Relaxed structures from a DFT study of the perfect 60° dislocation in GaAs (F-43m)

They can include metastable forms and reference structures, such as a clean host or a free molecule. Learned potentials proposed many of the starting structures, and made any amorphous part.

A clean dipole's atoms and cell (144 As and 144 Ga atoms), relaxed in r2SCAN:
288
Lattice="17.3655 -19.6384 -2.0086 24.2963 19.6384 2.0123 0 0 8.0168" pbc="T T T"
As 14.469 -15.137 -0.004
As 21.413 -15.137 -0.003
Ga 16.784 -14.318 -0.003
Ga 23.727 -14.318 -0.003
As 16.783 -11.864 -0.003
As 23.726 -11.864 -0.002
Ga 12.153 -11.045 -0.003
Ga 19.097 -11.045 -0.002
Ga 26.041 -11.045 -0.001
As 12.152 -8.591 -0.002
As 19.096 -8.591 -0.001
As 26.04 -8.591 -0.001
Ga 7.523 -7.772 -0.002
Ga 14.467 -7.772 -0.002
Ga 21.411 -7.772 -0.001
Ga 28.354 -7.772 0
As 7.522 -5.318 -0.001
As 14.466 -5.318 -0.001
As 21.41 -5.318 0
As 28.353 -5.318 0
Ga 9.837 -4.499 -0.001
Ga 16.78 -4.499 0
Ga 23.724 -4.499 0
Ga 30.668 -4.499 0.001
As 2.892 -2.045 -0.001
As 9.836 -2.045 0
As 16.779 -2.045 0
As 23.723 -2.044 0.001
As 30.667 -2.045 0.002
As 37.61 -2.045 0.002
Ga 5.207 -1.226 -0.001
Ga 12.15 -1.226 0
Ga 19.094 -1.226 0.001
Ga 26.037 -1.226 0.001
Ga 32.981 -1.226 0.002
Ga 39.925 -1.226 0.003
Ga 17.942 -17.592 2
As 17.941 -15.137 2.001
Ga 13.312 -14.318 2
Ga 20.255 -14.318 2.001
As 13.311 -11.864 2.001
As 20.254 -11.864 2.002
Ga 15.625 -11.045 2.002
Ga 22.569 -11.045 2.002
As 8.681 -8.591 2.002
As 15.624 -8.591 2.003
As 22.568 -8.591 2.003
As 29.512 -8.591 2.004
Ga 10.995 -7.772 2.002
Ga 17.939 -7.772 2.003
Ga 24.882 -7.772 2.004
Ga 31.826 -7.772 2.004
As 10.994 -5.318 2.003
As 17.938 -5.318 2.004
As 24.881 -5.318 2.004
As 31.825 -5.318 2.005
Ga 6.365 -4.499 2.003
Ga 13.309 -4.499 2.003
Ga 20.252 -4.499 2.004
Ga 27.196 -4.499 2.005
Ga 34.139 -4.499 2.005
As 6.364 -2.045 2.004
As 13.308 -2.045 2.004
As 20.251 -2.044 2.005
As 27.195 -2.045 2.006
As 34.138 -2.045 2.006
Ga 1.735 -1.226 2.003
Ga 8.678 -1.226 2.004
Ga 15.622 -1.226 2.005
Ga 22.566 -1.226 2.005
Ga 29.509 -1.226 2.006
Ga 36.453 -1.226 2.006
As 1.734 1.228 2.004
As 8.677 1.228 2.005
As 15.621 1.228 2.006
As 22.565 1.229 2.006
As 29.508 1.229 2.007
As 36.452 1.229 2.007
Ga 4.048 2.047 2.005
Ga 10.992 2.047 2.005
Ga 17.936 2.047 2.006
Ga 24.879 2.047 2.006
Ga 31.823 2.047 2.007
Ga 38.766 2.047 2.008
As 10.991 4.501 2.006
As 17.935 4.502 2.007
As 24.878 4.502 2.007
As 31.822 4.502 2.008
Ga 13.305 5.32 2.006
Ga 20.249 5.32 2.007
Ga 27.193 5.32 2.008
Ga 34.136 5.32 2.008
As 13.304 7.775 2.007
As 20.248 7.775 2.008
As 27.192 7.775 2.008
As 34.135 7.775 2.009
Ga 15.619 8.593 2.008
Ga 22.562 8.593 2.008
Ga 29.506 8.593 2.009
As 15.618 11.048 2.009
As 22.562 11.048 2.009
As 29.505 11.048 2.01
Ga 17.932 11.866 2.009
Ga 24.876 11.866 2.009
As 17.931 14.321 2.01
As 24.875 14.321 2.01
Ga 20.246 15.139 2.01
Ga 27.189 15.139 2.011
As 14.469 -15.137 4.005
As 21.413 -15.137 4.005
Ga 16.784 -14.318 4.005
Ga 23.727 -14.318 4.006
As 16.783 -11.864 4.006
As 23.726 -11.864 4.007
Ga 12.153 -11.045 4.005
Ga 19.097 -11.045 4.006
Ga 26.041 -11.045 4.007
As 12.152 -8.591 4.006
As 19.096 -8.591 4.007
As 26.04 -8.591 4.008
Ga 7.523 -7.772 4.006
Ga 14.467 -7.772 4.007
Ga 21.411 -7.772 4.007
Ga 28.354 -7.772 4.008
As 7.522 -5.318 4.007
As 14.466 -5.318 4.008
As 21.41 -5.318 4.008
As 28.353 -5.318 4.009
Ga 9.837 -4.499 4.007
Ga 16.78 -4.499 4.008
Ga 23.724 -4.499 4.009
Ga 30.668 -4.499 4.009
As 2.892 -2.045 4.008
As 9.836 -2.045 4.008
As 16.779 -2.045 4.009
As 23.723 -2.044 4.009
As 30.667 -2.045 4.01
As 37.61 -2.045 4.011
Ga 5.207 -1.226 4.008
Ga 12.15 -1.226 4.009
Ga 19.094 -1.226 4.009
Ga 26.037 -1.226 4.01
Ga 32.981 -1.226 4.01
Ga 39.925 -1.226 4.011
As 5.206 1.228 4.009
As 12.149 1.228 4.01
As 19.093 1.229 4.01
As 26.037 1.229 4.011
As 32.98 1.228 4.011
As 39.924 1.229 4.012
Ga 7.52 2.047 4.009
Ga 14.464 2.047 4.01
Ga 21.407 2.047 4.01
Ga 28.351 2.047 4.011
Ga 35.295 2.047 4.012
As 7.519 4.502 4.01
As 14.463 4.501 4.011
As 21.406 4.502 4.011
As 28.35 4.502 4.012
As 35.294 4.502 4.012
Ga 9.834 5.32 4.01
Ga 16.777 5.32 4.011
Ga 23.721 5.32 4.011
Ga 30.664 5.32 4.012
As 9.833 7.775 4.011
As 16.776 7.775 4.012
As 23.72 7.775 4.012
As 30.663 7.775 4.013
Ga 12.147 8.593 4.011
Ga 19.091 8.593 4.012
Ga 26.034 8.593 4.013
Ga 32.978 8.593 4.013
As 19.09 11.048 4.013
As 26.033 11.048 4.014
Ga 21.404 11.866 4.013
Ga 28.348 11.866 4.014
As 21.403 14.321 4.014
As 28.347 14.321 4.015
Ga 23.718 15.139 4.014
As 23.717 17.594 4.015
Ga 17.942 -17.592 6.008
As 17.941 -15.137 6.009
Ga 13.312 -14.318 6.009
Ga 20.255 -14.318 6.01
As 13.311 -11.864 6.01
As 20.254 -11.864 6.01
Ga 15.625 -11.045 6.01
Ga 22.569 -11.045 6.011
As 8.681 -8.591 6.01
As 15.624 -8.591 6.011
As 22.568 -8.591 6.012
As 29.512 -8.591 6.012
Ga 10.995 -7.772 6.011
Ga 17.939 -7.772 6.011
Ga 24.882 -7.772 6.012
Ga 31.826 -7.772 6.013
As 10.994 -5.318 6.012
As 17.938 -5.318 6.012
As 24.881 -5.318 6.013
As 31.825 -5.318 6.013
Ga 6.365 -4.499 6.011
Ga 13.309 -4.499 6.012
Ga 20.252 -4.499 6.012
Ga 27.196 -4.499 6.013
Ga 34.139 -4.499 6.014
As 6.364 -2.045 6.012
As 13.308 -2.045 6.013
As 20.251 -2.044 6.013
As 27.195 -2.045 6.014
As 34.138 -2.045 6.015
Ga 1.735 -1.226 6.012
Ga 8.678 -1.226 6.013
Ga 15.622 -1.226 6.013
Ga 22.566 -1.226 6.014
Ga 29.509 -1.226 6.014
Ga 36.453 -1.226 6.015
As 1.734 1.228 6.013
As 8.677 1.228 6.013
As 15.621 1.228 6.014
As 22.565 1.229 6.015
As 29.508 1.229 6.015
As 36.452 1.229 6.016
Ga 4.048 2.047 6.013
Ga 10.992 2.047 6.014
Ga 17.936 2.047 6.014
Ga 24.879 2.047 6.015
Ga 31.823 2.047 6.015
Ga 38.766 2.047 6.016
As 10.991 4.501 6.015
As 17.935 4.502 6.015
As 24.878 4.502 6.016
As 31.822 4.502 6.016
Ga 13.305 5.32 6.015
Ga 20.249 5.32 6.015
Ga 27.193 5.32 6.016
Ga 34.136 5.32 6.017
As 13.304 7.775 6.016
As 20.248 7.775 6.016
As 27.192 7.775 6.017
As 34.135 7.775 6.017
Ga 15.619 8.593 6.016
Ga 22.562 8.593 6.017
Ga 29.506 8.593 6.017
As 15.618 11.048 6.017
As 22.561 11.048 6.017
As 29.505 11.048 6.018
Ga 17.932 11.866 6.017
Ga 24.876 11.866 6.018
As 17.931 14.321 6.018
As 24.875 14.321 6.019
Ga 20.246 15.139 6.018
Ga 27.189 15.139 6.019
As 5.206 1.228 8.017
As 12.149 1.228 8.018
As 19.093 1.228 8.018
As 26.037 1.229 8.019
As 32.98 1.228 8.02
As 39.924 1.229 8.02
Ga 7.52 2.047 8.018
Ga 14.464 2.047 8.018
Ga 21.407 2.047 8.019
Ga 28.351 2.047 8.019
Ga 35.295 2.047 8.02
As 7.519 4.501 8.019
As 14.463 4.501 8.019
As 21.406 4.502 8.02
As 28.35 4.502 8.02
As 35.294 4.502 8.021
Ga 9.833 5.32 8.019
Ga 16.777 5.32 8.019
Ga 23.721 5.32 8.02
Ga 30.664 5.32 8.02
As 9.833 7.775 8.02
As 16.776 7.775 8.02
As 23.72 7.775 8.021
As 30.663 7.775 8.021
Ga 12.147 8.593 8.02
Ga 19.091 8.593 8.02
Ga 26.034 8.593 8.021
Ga 32.978 8.593 8.022
As 19.09 11.048 8.021
As 26.033 11.048 8.022
Ga 21.404 11.866 8.022
Ga 28.348 11.866 8.022
As 21.403 14.321 8.023
As 28.347 14.321 8.023
Ga 23.718 15.139 8.023
As 23.717 17.594 8.024

A clean dipole's atoms and cell (144 As and 144 Ga atoms), relaxed in r2SCAN:
288
Lattice="19.1006 -19.6671 -1.0496 22.7539 19.6671 1.0496 0 0 8.0168" pbc="T T T"
As 3.064 -2.053 0.087
As 10.04 -2.053 0.087
As 17.016 -2.053 0.087
As 23.991 -2.053 0.087
As 30.967 -2.053 0.087
As 37.943 -2.053 0.087
Ga 5.354 -1.227 0.065
Ga 12.33 -1.227 0.065
Ga 19.305 -1.227 0.065
Ga 26.281 -1.227 0.065
Ga 33.257 -1.227 0.065
Ga 40.233 -1.227 0.065
As 7.992 -5.331 0.246
As 14.967 -5.331 0.246
As 21.943 -5.331 0.246
As 28.919 -5.331 0.246
Ga 10.281 -4.505 0.224
Ga 17.257 -4.505 0.224
Ga 24.233 -4.505 0.224
Ga 31.209 -4.505 0.224
As 12.919 -8.609 0.405
As 19.895 -8.609 0.405
As 26.87 -8.609 0.405
Ga 8.233 -7.783 0.384
Ga 15.209 -7.783 0.384
Ga 22.184 -7.783 0.384
Ga 29.16 -7.783 0.383
Ga 13.16 -11.061 0.543
Ga 20.136 -11.061 0.543
Ga 27.112 -11.061 0.543
As 17.846 -11.887 0.564
As 24.822 -11.887 0.564
As 15.798 -15.164 0.723
As 22.774 -15.165 0.723
Ga 18.088 -14.339 0.702
Ga 25.063 -14.339 0.702
As 16.794 14.336 1.296
As 23.77 14.336 1.296
Ga 19.084 15.162 1.274
Ga 26.059 15.162 1.274
Ga 17.035 11.884 1.433
Ga 24.011 11.884 1.433
As 14.745 11.058 1.455
As 21.721 11.058 1.455
As 28.697 11.058 1.455
As 12.697 7.781 1.614
As 19.673 7.781 1.614
As 26.649 7.781 1.614
As 33.625 7.781 1.614
Ga 14.987 8.606 1.592
Ga 21.963 8.606 1.592
Ga 28.938 8.606 1.592
As 10.649 4.503 1.773
As 17.624 4.503 1.773
As 24.6 4.503 1.773
As 31.576 4.503 1.773
Ga 12.938 5.329 1.751
Ga 19.914 5.328 1.751
Ga 26.89 5.329 1.751
Ga 33.866 5.329 1.751
As 1.625 1.225 1.932
As 8.6 1.225 1.932
As 15.576 1.225 1.932
As 22.552 1.225 1.932
As 29.528 1.225 1.932
As 36.503 1.225 1.932
Ga 3.914 2.051 1.91
Ga 10.89 2.051 1.911
Ga 17.866 2.051 1.91
Ga 24.842 2.051 1.911
Ga 31.818 2.051 1.911
Ga 38.793 2.051 1.911
As 6.552 -2.053 2.091
As 13.528 -2.053 2.091
As 20.504 -2.053 2.091
As 27.479 -2.053 2.091
As 34.455 -2.053 2.091
Ga 1.866 -1.227 2.07
Ga 8.842 -1.227 2.07
Ga 15.818 -1.227 2.07
Ga 22.793 -1.227 2.07
Ga 29.769 -1.227 2.07
Ga 36.745 -1.227 2.07
Ga 6.793 -4.505 2.229
Ga 13.769 -4.505 2.229
Ga 20.745 -4.505 2.229
Ga 27.721 -4.505 2.229
Ga 34.696 -4.505 2.229
As 11.479 -5.331 2.25
As 18.455 -5.331 2.25
As 25.431 -5.331 2.25
As 32.407 -5.331 2.25
As 9.431 -8.609 2.409
As 16.407 -8.609 2.409
As 23.383 -8.609 2.409
As 30.358 -8.609 2.409
Ga 11.721 -7.783 2.388
Ga 18.697 -7.783 2.388
Ga 25.672 -7.783 2.388
Ga 32.648 -7.783 2.388
Ga 16.648 -11.061 2.547
Ga 23.624 -11.061 2.547
As 14.359 -11.887 2.569
As 21.334 -11.887 2.568
As 19.286 -15.164 2.728
Ga 14.6 -14.339 2.706
Ga 21.576 -14.339 2.706
Ga 19.527 -17.617 2.865
As 22.33 17.614 3.141
As 20.282 14.336 3.3
As 27.257 14.336 3.3
Ga 22.572 15.162 3.278
Ga 20.523 11.884 3.437
Ga 27.499 11.884 3.437
As 18.233 11.058 3.459
As 25.209 11.058 3.459
As 9.209 7.781 3.618
As 16.185 7.781 3.618
As 23.161 7.78 3.618
As 30.137 7.781 3.618
Ga 11.499 8.606 3.596
Ga 18.475 8.606 3.596
Ga 25.451 8.606 3.596
Ga 32.426 8.606 3.596
As 7.161 4.503 3.777
As 14.137 4.503 3.777
As 21.112 4.503 3.777
As 28.088 4.503 3.777
As 35.064 4.503 3.777
Ga 9.451 5.329 3.756
Ga 16.426 5.329 3.756
Ga 23.402 5.328 3.756
Ga 30.378 5.329 3.756
As 5.112 1.225 3.936
As 12.088 1.225 3.936
As 19.064 1.225 3.936
As 26.04 1.225 3.936
As 33.016 1.225 3.936
As 39.991 1.225 3.936
Ga 7.402 2.051 3.915
Ga 14.378 2.051 3.915
Ga 21.354 2.051 3.915
Ga 28.33 2.051 3.915
Ga 35.305 2.051 3.915
As 3.064 -2.053 4.095
As 10.04 -2.053 4.095
As 17.016 -2.053 4.095
As 23.991 -2.053 4.095
As 30.967 -2.053 4.095
As 37.943 -2.053 4.095
Ga 5.354 -1.227 4.074
Ga 12.33 -1.227 4.074
Ga 19.305 -1.227 4.074
Ga 26.281 -1.227 4.074
Ga 33.257 -1.227 4.074
Ga 40.233 -1.227 4.074
Ga 10.281 -4.505 4.233
Ga 17.257 -4.505 4.233
Ga 24.233 -4.505 4.233
Ga 31.209 -4.505 4.233
As 7.992 -5.331 4.255
As 14.967 -5.331 4.255
As 21.943 -5.331 4.255
As 28.919 -5.331 4.255
As 12.919 -8.609 4.414
As 19.895 -8.609 4.414
As 26.87 -8.609 4.414
Ga 8.233 -7.783 4.392
Ga 15.209 -7.783 4.392
Ga 22.185 -7.783 4.392
Ga 29.16 -7.783 4.392
As 17.846 -11.887 4.573
As 24.822 -11.887 4.573
Ga 13.16 -11.061 4.551
Ga 20.136 -11.061 4.551
Ga 27.112 -11.061 4.551
As 15.798 -15.164 4.732
As 22.774 -15.165 4.732
Ga 18.088 -14.339 4.71
Ga 25.063 -14.339 4.71
As 16.794 14.336 5.304
As 23.77 14.336 5.304
Ga 19.084 15.162 5.282
Ga 26.059 15.162 5.283
Ga 17.035 11.884 5.442
Ga 24.011 11.884 5.442
As 14.745 11.058 5.463
As 21.721 11.058 5.463
As 28.697 11.058 5.463
As 12.697 7.781 5.622
As 19.673 7.781 5.622
As 26.649 7.781 5.622
As 33.625 7.781 5.622
Ga 14.987 8.606 5.601
Ga 21.963 8.606 5.601
Ga 28.938 8.606 5.601
As 10.649 4.503 5.782
As 17.624 4.503 5.781
As 24.6 4.503 5.781
As 31.576 4.503 5.781
Ga 12.938 5.329 5.76
Ga 19.914 5.328 5.76
Ga 26.89 5.329 5.76
Ga 33.866 5.329 5.76
As 1.625 1.225 5.941
As 8.6 1.225 5.94
As 15.576 1.225 5.94
As 22.552 1.225 5.941
As 29.528 1.225 5.941
As 36.503 1.225 5.941
Ga 3.914 2.051 5.919
Ga 10.89 2.051 5.919
Ga 17.866 2.051 5.919
Ga 24.842 2.051 5.919
Ga 31.818 2.051 5.919
Ga 38.793 2.051 5.919
As 6.552 -2.053 6.1
As 13.528 -2.053 6.1
As 20.504 -2.053 6.1
As 27.479 -2.053 6.1
As 34.455 -2.053 6.1
Ga 1.866 -1.227 6.078
Ga 8.842 -1.227 6.078
Ga 15.818 -1.227 6.078
Ga 22.793 -1.227 6.078
Ga 29.769 -1.227 6.078
Ga 36.745 -1.227 6.078
Ga 6.793 -4.505 6.237
Ga 13.769 -4.505 6.237
Ga 20.745 -4.505 6.237
Ga 27.721 -4.505 6.237
Ga 34.696 -4.505 6.237
As 11.479 -5.331 6.259
As 18.455 -5.331 6.259
As 25.431 -5.331 6.259
As 32.407 -5.331 6.259
As 9.431 -8.609 6.418
As 16.407 -8.609 6.418
As 23.383 -8.609 6.418
As 30.358 -8.609 6.418
Ga 11.721 -7.783 6.396
Ga 18.697 -7.783 6.396
Ga 25.672 -7.783 6.396
Ga 32.648 -7.783 6.396
As 14.359 -11.887 6.577
As 21.334 -11.887 6.577
Ga 16.648 -11.061 6.555
Ga 23.624 -11.061 6.555
As 19.286 -15.164 6.736
Ga 14.6 -14.339 6.714
Ga 21.576 -14.339 6.714
Ga 19.527 -17.617 6.874
As 22.33 17.614 7.149
As 20.282 14.336 7.308
As 27.257 14.336 7.308
Ga 22.572 15.162 7.287
Ga 20.523 11.884 7.446
Ga 27.499 11.884 7.446
As 18.233 11.058 7.467
As 25.209 11.058 7.467
As 9.209 7.781 7.627
As 16.185 7.781 7.626
As 23.161 7.78 7.627
As 30.137 7.781 7.627
Ga 11.499 8.606 7.605
Ga 18.475 8.606 7.605
Ga 25.451 8.606 7.605
Ga 32.426 8.606 7.605
As 7.161 4.503 7.786
As 14.137 4.503 7.786
As 21.112 4.503 7.786
As 28.088 4.503 7.786
As 35.064 4.503 7.786
Ga 9.451 5.329 7.764
Ga 16.426 5.329 7.764
Ga 23.402 5.328 7.764
Ga 30.378 5.329 7.764
As 5.112 1.225 7.945
As 12.088 1.225 7.945
As 19.064 1.225 7.945
As 26.04 1.225 7.945
As 33.016 1.225 7.945
As 39.991 1.225 7.945
Ga 7.402 2.051 7.923
Ga 14.378 2.051 7.923
Ga 21.354 2.051 7.923
Ga 28.33 2.051 7.923
Ga 35.305 2.051 7.923

A clean dipole's atoms and cell (144 As and 144 Ga atoms), relaxed in r2SCAN:
288
Lattice="18.9837 -19.6115 -0.9192 22.8487 19.6115 0.7212 0 0 8.0168" pbc="T T T"
As 20.029 -18.398 0.014
Ga 29.35 1.621 0.05
As 22.835 -15.11 0.138
Ga 18.214 -14.267 0.145
As 24.769 -2.064 0.131
As 17.976 -2.035 0.091
Ga 13.488 -1.247 0.134
Ga 20.226 -1.199 0.073
As 26.898 1.31 0.055
As 15.88 -15.072 0.173
As 18.324 -11.817 0.214
Ga 20.654 -11.015 0.212
As 20.659 -8.561 0.229
As 15.942 -5.308 0.233
As 22.895 -5.314 0.209
Ga 18.218 -4.478 0.187
Ga 25.214 -4.491 0.247
Ga 26.963 -1.128 0.19
As 25.351 -11.871 0.276
Ga 13.748 -10.938 0.279
As 13.726 -8.509 0.319
Ga 22.989 -7.77 0.255
Ga 16.031 -7.739 0.253
Ga 11.354 -4.461 0.349
As 11.243 -2.028 0.263
As 11.454 -11.724 0.356
Ga 27.741 -11.134 0.427
As 27.766 -8.588 0.373
As 30.154 -5.094 0.39
Ga 9.153 -7.776 0.46
Ga 30.1 -7.663 0.453
As 9.135 -5.367 0.524
Ga 32.609 -4.35 0.551
As 33.025 -1.878 0.608
Ga 4.664 -4.513 0.655
As 4.847 -2.095 0.744
Ga 7.123 -1.254 0.664
Ga 35.452 -1.156 0.666
As 36.034 1.271 0.792
Ga 38.384 2.098 0.777
Ga 31.635 2.453 0.808
As 7.995 1.002 0.877
Ga 3.436 2.062 0.917
Ga 34.271 5.476 0.991
As 31.965 4.814 1.09
Ga 6.276 5.256 1.13
Ga 29.709 8.679 1.207
Ga 27.646 5.234 1.317
As 27.498 7.706 1.343
As 29.697 11.089 1.273
Ga 25.166 11.801 1.404
As 11.146 4.062 1.547
As 13.456 7.658 1.501
Ga 15.805 8.532 1.547
Ga 22.878 8.571 1.518
As 15.829 11.025 1.496
As 22.849 11.015 1.489
Ga 18.19 11.825 1.52
As 25.226 14.247 1.45
As 18.312 14.291 1.528
Ga 20.674 15.108 1.523
Ga 23.336 18.403 1.55
As 25.342 4.524 1.626
Ga 13.483 5.121 1.611
As 20.566 7.765 1.571
As 20.988 17.557 1.579
As 18.388 4.508 1.697
Ga 20.698 5.318 1.674
As 16.45 1.229 1.927
Ga 18.728 2.074 1.903
Ga 18.958 -17.536 2.03
As 23.416 1.245 1.97
Ga 11.554 1.477 1.969
Ga 25.691 2.119 2.001
As 19.332 -15.095 2.139
Ga 21.699 -14.279 2.147
As 14.607 -2.078 2.148
As 21.378 -2.043 2.098
Ga 16.829 -1.202 2.079
Ga 23.628 -1.199 2.109
Ga 14.812 -14.196 2.192
As 21.819 -11.818 2.216
Ga 17.191 -10.989 2.226
Ga 19.489 -7.747 2.231
As 19.391 -5.299 2.198
Ga 14.79 -4.498 2.239
Ga 21.692 -4.489 2.197
As 28.229 -1.847 2.226
Ga 10.309 -0.883 2.244
As 29.85 -0.028 2.161
As 14.877 -11.762 2.268
Ga 24.183 -11.034 2.27
As 24.202 -8.555 2.272
As 17.183 -8.55 2.252
Ga 12.574 -7.705 2.336
As 12.504 -5.274 2.342
As 26.508 -5.231 2.281
As 10.299 -8.541 2.444
Ga 26.559 -7.746 2.35
Ga 28.87 -4.32 2.355
As 31.275 -8.554 2.485
Ga 8.071 -4.513 2.55
As 5.773 -5.311 2.64
As 33.754 -5.24 2.565
Ga 36.162 -4.474 2.615
As 8.181 -2.097 2.644
Ga 32.161 -0.767 2.612
As 36.53 -2.022 2.666
Ga 38.905 -1.195 2.673
Ga 3.856 -1.197 2.768
As 39.443 1.231 2.771
As 32.738 1.583 2.799
Ga 35.082 2.25 2.809
As 4.501 1.192 2.907
Ga 6.972 1.917 2.9
As 35.356 4.648 2.973
As 7.416 4.377 3.143
Ga 30.808 5.526 3.127
Ga 33.158 8.657 3.103
As 30.847 7.932 3.189
As 28.735 4.313 3.305
Ga 28.574 11.879 3.298
As 9.932 7.567 3.39
Ga 26.351 8.532 3.367
As 26.309 10.986 3.392
Ga 9.902 4.983 3.456
As 24.042 7.767 3.52
Ga 12.255 8.51 3.475
As 19.368 11.024 3.526
Ga 21.702 11.831 3.499
Ga 14.655 11.873 3.488
As 21.799 14.281 3.518
Ga 24.13 15.097 3.47
As 24.387 17.545 3.54
Ga 24.173 5.327 3.62
As 17.042 7.769 3.569
Ga 19.38 8.569 3.568
As 14.831 4.465 3.655
As 21.888 4.502 3.696
Ga 17.159 5.314 3.675
As 19.929 1.243 3.937
Ga 15.245 2.055 3.905
Ga 22.212 2.071 3.935
As 20.029 -18.398 4.023
As 12.996 1.133 3.993
As 22.834 -15.11 4.147
As 24.769 -2.064 4.139
As 17.976 -2.035 4.099
Ga 13.488 -1.247 4.143
Ga 20.226 -1.199 4.081
As 26.898 1.31 4.064
Ga 29.349 1.621 4.058
As 15.88 -15.072 4.181
Ga 18.214 -14.267 4.154
As 18.324 -11.817 4.222
Ga 20.654 -11.015 4.221
As 20.659 -8.561 4.237
As 15.942 -5.308 4.242
As 22.895 -5.314 4.218
Ga 18.218 -4.478 4.195
Ga 26.963 -1.128 4.199
As 25.351 -11.87 4.284
Ga 13.748 -10.938 4.287
As 13.726 -8.509 4.327
Ga 22.989 -7.77 4.264
Ga 16.03 -7.739 4.262
Ga 25.214 -4.491 4.256
As 11.243 -2.029 4.272
As 11.454 -11.724 4.365
Ga 27.741 -11.134 4.436
As 27.766 -8.588 4.382
As 30.154 -5.094 4.399
Ga 11.354 -4.461 4.358
Ga 9.153 -7.775 4.468
Ga 30.1 -7.664 4.462
As 9.135 -5.367 4.533
Ga 32.609 -4.35 4.559
As 33.025 -1.878 4.616
Ga 4.664 -4.513 4.664
Ga 7.122 -1.255 4.672
Ga 35.452 -1.156 4.675
As 4.847 -2.095 4.753
As 36.034 1.271 4.8
Ga 38.384 2.098 4.786
Ga 31.636 2.453 4.816
As 7.994 1 4.887
Ga 3.435 2.062 4.925
Ga 34.271 5.476 4.999
As 31.965 4.814 5.099
Ga 6.276 5.256 5.138
Ga 29.709 8.679 5.216
Ga 27.646 5.234 5.326
As 29.697 11.089 5.282
As 27.498 7.706 5.352
Ga 25.165 11.801 5.413
As 13.456 7.658 5.509
Ga 22.878 8.571 5.526
As 15.829 11.025 5.505
As 22.849 11.015 5.497
Ga 18.19 11.825 5.528
As 25.226 14.247 5.458
As 18.312 14.291 5.537
Ga 20.674 15.108 5.531
As 11.146 4.063 5.555
As 25.342 4.524 5.634
Ga 13.483 5.122 5.619
As 20.566 7.765 5.579
Ga 15.805 8.532 5.556
As 20.988 17.557 5.587
Ga 23.336 18.403 5.558
As 18.388 4.509 5.706
Ga 20.698 5.318 5.683
As 16.45 1.229 5.936
Ga 18.728 2.074 5.911
Ga 18.959 -17.536 6.038
As 23.416 1.245 5.978
Ga 11.557 1.479 5.977
Ga 25.691 2.119 6.01
As 19.332 -15.095 6.148
As 21.378 -2.043 6.106
Ga 16.83 -1.203 6.088
Ga 23.628 -1.2 6.117
Ga 21.699 -14.279 6.155
Ga 14.812 -14.196 6.201
As 21.819 -11.818 6.224
Ga 17.191 -10.989 6.235
Ga 19.489 -7.747 6.239
As 19.391 -5.299 6.206
Ga 14.791 -4.498 6.248
Ga 21.692 -4.489 6.205
As 14.607 -2.078 6.157
As 28.229 -1.847 6.235
As 29.85 -0.028 6.17
As 14.877 -11.762 6.277
Ga 24.183 -11.034 6.278
As 24.202 -8.555 6.28
As 17.183 -8.55 6.26
Ga 12.574 -7.706 6.345
As 26.509 -5.231 6.29
Ga 10.307 -0.88 6.251
Ga 26.559 -7.746 6.359
As 12.505 -5.274 6.351
Ga 28.87 -4.32 6.363
As 31.275 -8.554 6.493
As 10.299 -8.54 6.452
As 5.772 -5.311 6.649
As 33.754 -5.24 6.573
Ga 8.07 -4.514 6.558
Ga 36.162 -4.474 6.623
Ga 32.162 -0.767 6.62
As 8.181 -2.098 6.653
As 36.53 -2.022 6.675
Ga 38.905 -1.195 6.681
Ga 3.856 -1.197 6.776
As 39.443 1.231 6.779
As 32.738 1.583 6.808
Ga 35.082 2.25 6.818
As 4.5 1.192 6.915
Ga 6.971 1.918 6.909
As 35.356 4.648 6.981
Ga 30.807 5.526 7.135
Ga 33.158 8.657 7.111
As 7.416 4.377 7.151
As 30.847 7.932 7.197
As 28.735 4.313 7.313
Ga 28.574 11.878 7.307
As 9.932 7.567 7.398
Ga 26.351 8.531 7.376
As 26.309 10.985 7.4
Ga 9.902 4.983 7.465
As 24.042 7.767 7.528
Ga 12.255 8.509 7.484
As 19.368 11.024 7.534
Ga 21.702 11.831 7.508
Ga 14.655 11.873 7.497
As 21.799 14.281 7.527
Ga 24.13 15.097 7.478
As 24.387 17.545 7.549
Ga 24.173 5.327 7.629
As 17.042 7.769 7.577
Ga 19.38 8.569 7.577
As 14.831 4.465 7.663
As 21.888 4.502 7.705
Ga 17.159 5.314 7.684
As 19.929 1.243 7.946
Ga 15.245 2.055 7.913
Ga 22.212 2.071 7.944
As 12.996 1.132 8.002
